Relaxed structures from a DFT study of SiHF adsorbed on Si-terminated CoSi2(111)

They can include metastable forms and reference structures, such as a clean host or a free molecule. Learned potentials proposed many of the starting structures, and made any amorphous part.

A slab (Co36FHSi73), relaxed in rev-vdW-DF2 with the first 54 atoms held:
111
Lattice="11.3475 0 0 -5.6737 9.8272 0 0 0 27.5" pbc="T T F"
Si 0 2.184 6
Si 3.783 2.184 6
Si 7.565 2.184 6
Si -1.891 5.46 6
Si 1.891 5.46 6
Si 5.674 5.46 6
Si -3.782 8.735 6
Si 0 8.735 6
Si 3.783 8.735 6
Co 1.891 1.092 6.772
Co 5.674 1.092 6.772
Co 9.456 1.092 6.772
Co 0 4.368 6.772
Co 3.783 4.368 6.772
Co 7.565 4.368 6.772
Co -1.891 7.643 6.772
Co 1.891 7.643 6.772
Co 5.674 7.643 6.772
Si 0 0 7.544
Si 3.783 0 7.544
Si 7.565 0 7.544
Si -1.891 3.276 7.544
Si 1.891 3.276 7.544
Si 5.674 3.276 7.544
Si -3.783 6.552 7.544
Si 0 6.552 7.544
Si 3.783 6.552 7.544
Si 1.891 1.092 9.088
Si 5.674 1.092 9.088
Si 9.456 1.092 9.088
Si 0 4.368 9.088
Si 3.783 4.368 9.088
Si 7.565 4.368 9.088
Si -1.891 7.643 9.088
Si 1.891 7.643 9.088
Si 5.674 7.643 9.088
Co 0 0 9.861
Co 3.783 0 9.861
Co 7.565 0 9.861
Co -1.891 3.276 9.861
Co 1.891 3.276 9.861
Co 5.674 3.276 9.861
Co -3.783 6.552 9.861
Co 0 6.552 9.861
Co 3.783 6.552 9.861
Si 0 2.184 10.633
Si 3.783 2.184 10.633
Si 7.565 2.184 10.633
Si -1.891 5.46 10.633
Si 1.891 5.46 10.633
Si 5.674 5.46 10.633
Si -3.782 8.735 10.633
Si 0 8.735 10.633
Si 3.783 8.735 10.633
Si -1.866 3.261 12.185
Si 1.917 3.268 12.194
Si 5.702 3.26 12.19
Si -3.758 6.533 12.187
Si 0.028 6.537 12.192
Si 3.807 6.536 12.183
Si -5.653 9.808 12.195
Si -1.859 9.805 12.195
Si 1.918 9.808 12.187
Co 0.021 2.172 12.935
Co 3.807 2.168 12.928
Co 7.59 2.166 12.94
Co -1.869 5.445 12.937
Co 5.694 5.446 12.941
Co -3.758 8.716 12.936
Co 0.033 8.718 12.948
Co 3.8 8.716 12.948
Co 1.916 5.455 12.95
Si 1.91 1.081 13.705
Si 5.693 1.081 13.712
Si 9.476 1.08 13.71
Si 0.021 4.359 13.712
Si 3.801 4.355 13.712
Si 7.585 4.356 13.702
Si -1.868 7.632 13.712
Si 1.91 7.631 13.746
Si 5.693 7.631 13.71
Si 0.012 2.175 15.249
Si 3.8 2.173 15.24
Si 7.578 2.191 15.243
Si -1.881 5.445 15.247
Si 5.704 5.436 15.244
Si -3.766 8.719 15.249
Si 1.915 5.466 15.266
Si 0.029 8.724 15.262
Si 3.789 8.717 15.252
Co 1.91 1.084 16.006
Co 5.683 1.082 16.017
Co 9.46 1.071 16.014
Co 0.022 4.359 16.017
Co 3.793 4.351 16.016
Co 7.581 4.359 16.013
Co -1.872 7.641 16.018
Co 5.675 7.63 16.015
Co 1.898 7.638 16.129
Si 0.028 0.005 16.651
Si 3.781 0 16.691
Si 7.543 0.062 16.727
Si -1.875 3.27 16.689
Si 1.9 3.256 16.684
Si 5.679 3.266 16.685
Si -3.766 6.548 16.69
Si -0.034 6.519 16.675
Si 3.843 6.473 16.734
Si 2.537 7.955 18.251
H 3.661 8.691 18.899
F 1.632 7.404 19.468

A slab (Co36FHSi73), relaxed in rev-vdW-DF2 with the first 54 atoms held:
111
Lattice="11.3475 0 0 -5.6737 9.8272 0 0 0 27.5" pbc="T T F"
Si 0 2.184 6
Si 3.783 2.184 6
Si 7.565 2.184 6
Si -1.891 5.46 6
Si 1.891 5.46 6
Si 5.674 5.46 6
Si -3.782 8.735 6
Si 0 8.735 6
Si 3.783 8.735 6
Co 1.891 1.092 6.772
Co 5.674 1.092 6.772
Co 9.456 1.092 6.772
Co 0 4.368 6.772
Co 3.783 4.368 6.772
Co 7.565 4.368 6.772
Co -1.891 7.643 6.772
Co 1.891 7.643 6.772
Co 5.674 7.643 6.772
Si 0 0 7.544
Si 3.783 0 7.544
Si 7.565 0 7.544
Si -1.891 3.276 7.544
Si 1.891 3.276 7.544
Si 5.674 3.276 7.544
Si -3.783 6.552 7.544
Si 0 6.552 7.544
Si 3.783 6.552 7.544
Si 1.891 1.092 9.088
Si 5.674 1.092 9.088
Si 9.456 1.092 9.088
Si 0 4.368 9.088
Si 3.783 4.368 9.088
Si 7.565 4.368 9.088
Si -1.891 7.643 9.088
Si 1.891 7.643 9.088
Si 5.674 7.643 9.088
Co 0 0 9.861
Co 3.783 0 9.861
Co 7.565 0 9.861
Co -1.891 3.276 9.861
Co 1.891 3.276 9.861
Co 5.674 3.276 9.861
Co -3.783 6.552 9.861
Co 0 6.552 9.861
Co 3.783 6.552 9.861
Si 0 2.184 10.633
Si 3.783 2.184 10.633
Si 7.565 2.184 10.633
Si -1.891 5.46 10.633
Si 1.891 5.46 10.633
Si 5.674 5.46 10.633
Si -3.782 8.735 10.633
Si 0 8.735 10.633
Si 3.783 8.735 10.633
Si -1.86 3.255 12.186
Si 1.921 3.261 12.186
Si 5.703 3.259 12.192
Si -3.759 6.528 12.195
Si 0.036 6.531 12.196
Si 3.81 6.533 12.185
Si -5.645 9.811 12.189
Si -1.859 9.819 12.194
Si 1.925 9.81 12.186
Co 0.03 2.168 12.941
Co 3.807 2.179 12.948
Co 7.593 2.168 12.936
Co -1.863 5.438 12.934
Co 1.924 5.441 12.949
Co 5.69 5.441 12.949
Co -3.753 8.719 12.927
Co 0.032 8.722 12.934
Co 3.811 8.718 12.942
Si 1.914 1.077 13.713
Si 5.695 1.081 13.709
Si 9.477 1.08 13.705
Si 0.023 4.353 13.712
Si 3.805 4.355 13.746
Si 7.585 4.355 13.709
Si -1.867 7.629 13.702
Si 1.915 7.631 13.712
Si 5.699 7.632 13.712
Si 0.008 2.159 15.245
Si 7.594 2.167 15.245
Si -1.868 5.44 15.249
Si -3.76 8.723 15.238
Si 0.029 8.725 15.249
Si 3.808 8.742 15.245
Si 3.797 2.184 15.262
Si 1.923 5.442 15.253
Si 5.678 5.446 15.264
Co 1.915 1.074 16.017
Co 5.686 1.08 16.013
Co 9.474 1.081 16.015
Co 0.035 4.351 16.017
Co 7.581 4.363 16.013
Co -1.873 7.633 16.002
Co 1.923 7.622 16.018
Co 5.702 7.632 16.016
Co 3.804 4.351 16.127
Si 1.864 3.199 16.729
Si 5.735 3.24 16.672
Si -1.881 3.27 16.692
Si -3.755 6.549 16.681
Si -0.004 6.553 16.657
Si 3.837 6.618 16.734
Si -5.653 9.816 16.685
Si -1.876 9.805 16.683
Si 1.901 9.822 16.691
Si 3.199 4.73 18.249
H 2.018 5.367 18.9
F 4.126 4.211 19.464
